Relaxed surfaces of Ni5B3 (I4/mcm)

Miller indices refer to the conventional cell with roughly a = 5.2 Å, c = 10.2 Å. A slab's termination, or an adsorbate's site, needn't be the most stable one. Unless it was free, the lattice is the bulk crystal's, which may come from another functional.

A (102) slab (24 B and 40 Ni atoms), relaxed in RPBE with the first 32 atoms held:
64
Lattice="5.2282 0 0 0 14.7395 0 0 0 20.4034" pbc="T T F"
Ni 0.907 0.088 8.838
B 0.636 2.257 8.832
Ni 4.321 7.458 8.838
B 4.592 9.627 8.832
Ni 1.707 4.092 9.159
Ni 3.521 11.462 9.159
Ni 2.614 1.806 9.281
B 0 5.491 9.281
Ni 2.614 9.176 9.281
B 0 12.861 9.281
Ni 1.707 6.89 9.402
Ni 3.521 14.26 9.402
B 4.592 1.355 9.729
Ni 4.321 3.524 9.723
B 0.636 8.725 9.729
Ni 0.907 10.894 9.723
B 1.978 0.403 10.675
Ni 3.521 5.603 10.681
B 3.25 7.773 10.675
Ni 1.707 12.973 10.681
Ni 0.907 2.237 11.001
Ni 4.321 9.607 11.001
B 2.614 3.637 11.123
Ni 0 7.322 11.123
B 2.614 11.006 11.123
Ni 0 14.691 11.123
Ni 0.907 5.036 11.244
Ni 4.321 12.406 11.244
Ni 3.521 1.67 11.565
B 1.978 6.87 11.571
Ni 1.707 9.04 11.565
B 3.25 14.24 11.571
Ni 1.777 1.934 7.098
B 1.931 4.179 7.078
Ni 3.451 9.304 7.098
B 3.298 11.549 7.078
Ni 0.015 3.634 7.381
Ni 0.964 5.919 7.394
Ni 5.213 11.004 7.381
Ni 4.264 13.288 7.394
Ni 4.267 1.348 7.624
B 3.286 3.227 7.593
B 2.598 7.362 7.624
Ni 0.961 8.718 7.624
B 1.942 10.597 7.593
B 2.63 14.732 7.624
Ni 3.455 5.368 7.816
Ni 1.773 12.738 7.816
Ni 4.387 3.76 12.588
Ni 0.841 11.13 12.588
Ni 1.653 0.41 12.779
B 0.016 1.766 12.78
B 4.556 5.9 12.81
Ni 3.575 7.779 12.779
B 5.212 9.136 12.78
B 0.672 13.27 12.81
Ni 1.65 3.209 13.01
Ni 2.599 5.494 13.022
Ni 3.578 10.579 13.01
Ni 2.63 12.864 13.022
B 0.683 4.948 13.325
Ni 0.837 7.194 13.306
B 4.545 12.318 13.325
Ni 4.392 14.564 13.306

A (102) slab with Cl added as an adsorbate (24 B, 1 Cl and 40 Ni atoms), relaxed in RPBE with the first 32 atoms held:
65
Lattice="5.2282 0 0 0 14.7395 0 0 0 20.4034" pbc="T T F"
Ni 1.777 1.934 5.848
B 1.931 4.179 5.828
Ni 3.451 9.304 5.848
B 3.298 11.549 5.828
Ni 0.015 3.634 6.131
Ni 0.964 5.919 6.144
Ni 5.213 11.004 6.131
Ni 4.264 13.288 6.144
B 3.286 3.227 6.343
B 1.942 10.597 6.343
Ni 4.267 1.348 6.374
B 2.598 7.362 6.374
Ni 0.961 8.718 6.374
B 2.63 14.732 6.374
Ni 3.455 5.368 6.566
Ni 1.773 12.738 6.566
Ni 0.907 0.088 7.588
B 0.636 2.257 7.582
Ni 4.321 7.458 7.588
B 4.592 9.627 7.582
Ni 1.707 4.092 7.909
Ni 3.521 11.462 7.909
Ni 2.614 1.806 8.031
B 0 5.491 8.031
Ni 2.614 9.176 8.031
B 0 12.861 8.031
Ni 1.707 6.89 8.152
Ni 3.521 14.26 8.152
B 4.592 1.355 8.479
Ni 4.321 3.524 8.473
B 0.636 8.725 8.479
Ni 0.907 10.894 8.473
B 3.232 7.784 9.447
B 1.991 0.433 9.468
Ni 3.536 5.639 9.481
Ni 1.689 12.998 9.538
Ni 0.937 2.293 9.683
Ni 4.304 9.642 9.678
Ni 0.02 7.364 9.829
Ni 5.213 0.005 9.883
Ni 0.939 5.086 9.948
B 2.567 11.024 9.931
B 2.652 3.702 9.986
Ni 4.233 12.467 9.965
Ni 3.506 1.758 10.331
B 2 6.879 10.424
Ni 1.714 9.092 10.354
B 3.224 14.259 10.395
Ni 4.404 3.822 11.318
Ni 0.834 11.157 11.309
B 0.603 13.286 11.391
B 0.007 1.828 11.475
Ni 3.594 7.812 11.527
B 5.201 9.177 11.502
Ni 1.621 0.476 11.607
B 4.554 5.945 11.567
Ni 3.577 10.588 11.736
Ni 1.616 3.241 11.758
Ni 2.6 5.51 11.819
Ni 2.612 12.924 11.923
B 4.546 12.297 12.014
B 0.682 5.001 12.076
Ni 0.822 7.231 12.062
Ni 4.371 14.638 12.097
Cl 2.684 14.595 13.677

A (102) slab with Cl added as an adsorbate (24 B, 1 Cl and 40 Ni atoms), relaxed in RPBE with the first 32 atoms held:
65
Lattice="5.2282 0 0 0 14.7395 0 0 0 20.4034" pbc="T T F"
Ni 1.777 1.934 5.848
B 1.931 4.179 5.828
Ni 3.451 9.304 5.848
B 3.298 11.549 5.828
Ni 0.015 3.634 6.131
Ni 0.964 5.919 6.144
Ni 5.213 11.004 6.131
Ni 4.264 13.288 6.144
B 3.286 3.227 6.343
B 1.942 10.597 6.343
Ni 4.267 1.348 6.374
B 2.598 7.362 6.374
Ni 0.961 8.718 6.374
B 2.63 14.732 6.374
Ni 3.455 5.368 6.566
Ni 1.773 12.738 6.566
Ni 0.907 0.088 7.588
B 0.636 2.257 7.582
Ni 4.321 7.458 7.588
B 4.592 9.627 7.582
Ni 1.707 4.092 7.909
Ni 3.521 11.462 7.909
Ni 2.614 1.806 8.031
B 0 5.491 8.031
Ni 2.614 9.176 8.031
B 0 12.861 8.031
Ni 1.707 6.89 8.152
Ni 3.521 14.26 8.152
B 4.592 1.355 8.479
Ni 4.321 3.524 8.473
B 0.636 8.725 8.479
Ni 0.907 10.894 8.473
B 2.012 0.415 9.455
Ni 3.541 5.638 9.478
B 3.229 7.796 9.451
Ni 1.724 12.984 9.544
Ni 0.926 2.268 9.681
Ni 4.283 9.69 9.719
Ni 0.009 7.385 9.833
Ni 5.213 14.712 9.819
Ni 0.928 5.089 9.946
B 2.591 11.005 9.877
B 2.657 3.698 9.992
Ni 4.293 12.421 9.972
Ni 1.706 9.102 10.336
Ni 3.522 1.737 10.354
B 1.999 6.873 10.414
B 3.221 14.232 10.473
Ni 4.408 3.806 11.338
Ni 0.826 11.198 11.389
B 0.67 13.374 11.436
Ni 1.633 0.479 11.529
B 0.025 1.835 11.516
Ni 3.578 7.786 11.532
B 5.179 9.137 11.473
B 4.55 5.93 11.574
Ni 1.622 3.221 11.759
Ni 2.596 5.486 11.801
Ni 3.614 10.585 11.841
B 4.552 12.437 12.011
Ni 2.634 12.913 11.955
B 0.683 4.985 12.076
Ni 0.826 7.213 12.052
Ni 4.422 14.644 12.074
Cl 2.122 11.119 13.497

A (102) slab (24 B and 40 Ni atoms), relaxed in RPBE with the first 32 atoms held:
64
Lattice="5.2282 0 0 0 14.7395 0 0 0 20.4034" pbc="T T F"
Ni 1.777 1.934 5.848
B 1.931 4.179 5.828
Ni 3.451 9.304 5.848
B 3.298 11.549 5.828
Ni 0.015 3.634 6.131
Ni 0.964 5.919 6.144
Ni 5.213 11.004 6.131
Ni 4.264 13.288 6.144
B 3.286 3.227 6.343
B 1.942 10.597 6.343
Ni 4.267 1.348 6.374
B 2.598 7.362 6.374
Ni 0.961 8.718 6.374
B 2.63 14.732 6.374
Ni 3.455 5.368 6.566
Ni 1.773 12.738 6.566
Ni 0.907 0.088 7.588
B 0.636 2.257 7.582
Ni 4.321 7.458 7.588
B 4.592 9.627 7.582
Ni 1.707 4.092 7.909
Ni 3.521 11.462 7.909
Ni 2.614 1.806 8.031
B 0 5.491 8.031
Ni 2.614 9.176 8.031
B 0 12.861 8.031
Ni 1.707 6.89 8.152
Ni 3.521 14.26 8.152
B 4.592 1.355 8.479
Ni 4.321 3.524 8.473
B 0.636 8.725 8.479
Ni 0.907 10.894 8.473
B 1.995 0.424 9.452
Ni 3.541 5.641 9.479
B 3.233 7.794 9.45
Ni 1.689 13.01 9.48
Ni 0.93 2.287 9.684
Ni 4.299 9.656 9.685
Ni 5.206 0.003 9.831
Ni 0.024 7.375 9.832
Ni 0.939 5.086 9.95
B 2.659 3.703 9.995
B 2.571 11.073 9.995
Ni 4.288 12.458 9.952
Ni 3.511 1.747 10.359
B 2.003 6.884 10.423
Ni 1.719 9.119 10.359
B 3.225 14.252 10.426
Ni 4.414 3.814 11.333
Ni 0.817 11.186 11.329
Ni 1.634 0.443 11.529
B 0.021 1.814 11.504
Ni 3.596 7.811 11.527
B 5.209 9.185 11.504
B 4.562 5.942 11.568
B 0.667 13.313 11.568
Ni 1.625 3.223 11.762
Ni 2.606 5.501 11.81
Ni 3.605 10.593 11.763
Ni 2.622 12.872 11.816
B 0.692 4.993 12.076
Ni 0.829 7.23 12.061
B 4.54 12.362 12.078
Ni 4.4 14.599 12.061
